Relaxed structures: Fm-3m Ag(100) on C2/m BiS2(10-1)

6 cells of Ag(100) on 1 of BiS2(10-1), with [001] along [010]; the film is strained by +3.8% and −1.5% in the plane and −1.2% along its normal. The learned potential PET-MAD placed the film on the substrate, for up to three pairs of terminations. DFT then relaxed up to 6 Å on each side of the interface, with the rest of the substrate held and the rest of the film rigid, and the same atoms of each slab alone.

The interface (Ag36Bi16S32), relaxed in r2SCAN+rVV10:
84
Lattice="4.0233 0 0 0 12.7182 0 0 0 48" pbc="T T F"
S 4.004 5.043 7.249
Bi 0.012 1.277 7.428
S 4.008 11.675 8.001
Bi 1.976 6.071 8.63
S 4.017 8.27 8.613
S 2.025 1.565 9.231
S 2.011 3.389 10.142
S 0.005 9.079 10.519
Bi 2.012 11.151 10.588
S 0.001 5.838 11.182
S 0 0.152 11.656
Bi 4.022 3.402 12.182
Bi 2.012 7.021 12.752
S 2.012 10.306 13.143
S 2.012 4.579 13.691
Bi 0 11.963 14.112
S 2.012 1.344 14.243
S 0 7.094 14.769
S 0 8.923 15.698
S 2.012 1.956 16.224
Bi 0 4.054 16.356
S 2.012 11.439 16.776
S 2.012 5.711 17.324
Bi 2.012 8.997 17.716
Bi 0 12.555 18.416
S 0 3.122 18.807
S 0 10.113 19.356
Bi 2.012 4.78 19.776
S 0 6.878 19.907
S 2.012 12.629 20.433
S 2.012 1.739 21.362
S 0 7.49 21.888
Bi 2.012 9.588 22.02
S 0 4.255 22.44
S 0 11.246 22.988
Bi 0 1.813 23.38
Bi 2.015 5.332 24.01
S 2.015 8.693 24.471
S 2.006 2.911 24.992
Bi 0.025 10.369 25.475
S 2.064 12.41 25.688
S 0.018 5.388 26.001
S 3.895 7.308 26.694
S 2.354 0.199 27.704
Bi 0.507 2.218 28.043
S 1.925 9.766 28.438
Bi 1.86 7.223 28.556
S 2.352 4.08 28.727
Ag 1.096 0.574 30.55
Ag 3.118 11.203 30.453
Ag 3.184 2.627 30.694
Ag 1.194 4.855 30.846
Ag 1.107 9.147 30.785
Ag 3.32 6.959 30.987
Ag 3.171 0.539 32.614
Ag 1.164 11.253 32.629
Ag 1.184 2.647 32.723
Ag 3.229 4.769 32.814
Ag 1.245 6.984 32.842
Ag 3.191 9.169 32.771
Ag 1.191 0.568 34.707
Ag 3.208 2.644 34.725
Ag 1.201 9.132 34.741
Ag 3.2 11.239 34.718
Ag 1.216 4.813 34.759
Ag 3.234 6.974 34.772
Ag 3.217 0.598 36.75
Ag 1.206 2.718 36.75
Ag 3.217 4.837 36.75
Ag 1.206 6.957 36.75
Ag 3.217 9.077 36.75
Ag 1.206 11.197 36.75
Ag 1.203 0.595 38.772
Ag 3.215 2.715 38.772
Ag 1.203 4.834 38.772
Ag 3.215 6.954 38.772
Ag 1.203 9.074 38.772
Ag 3.215 11.193 38.772
Ag 3.213 0.597 40.748
Ag 1.202 2.716 40.748
Ag 3.213 4.836 40.748
Ag 1.202 6.956 40.748
Ag 3.213 9.075 40.748
Ag 1.202 11.195 40.748

The strained slab of Fm-3m Ag(100) alone (Ag36), relaxed in r2SCAN+rVV10:
36
Lattice="4.0233 0 0 0 12.7182 0 0 0 23.04" pbc="T T F"
Ag 1.272 0.577 6.506
Ag 3.284 2.697 6.506
Ag 1.272 4.817 6.506
Ag 3.284 6.936 6.506
Ag 1.272 9.056 6.506
Ag 3.284 11.176 6.506
Ag 3.284 0.577 8.49
Ag 1.273 2.697 8.49
Ag 3.284 4.816 8.49
Ag 1.273 6.936 8.49
Ag 3.284 9.056 8.49
Ag 1.273 11.175 8.49
Ag 1.274 0.577 10.497
Ag 3.285 2.696 10.497
Ag 1.274 4.816 10.497
Ag 3.285 6.936 10.497
Ag 1.274 9.056 10.497
Ag 3.285 11.175 10.497
Ag 3.286 0.577 12.527
Ag 1.275 2.696 12.527
Ag 3.286 4.816 12.527
Ag 1.275 6.936 12.527
Ag 3.286 9.056 12.527
Ag 1.275 11.175 12.527
Ag 1.272 0.574 14.549
Ag 3.284 2.693 14.549
Ag 1.272 4.813 14.549
Ag 3.284 6.933 14.549
Ag 1.272 9.052 14.549
Ag 3.284 11.172 14.549
Ag 3.282 0.575 16.526
Ag 1.27 2.695 16.526
Ag 3.282 4.815 16.526
Ag 1.27 6.935 16.526
Ag 3.282 9.054 16.526
Ag 1.27 11.174 16.526
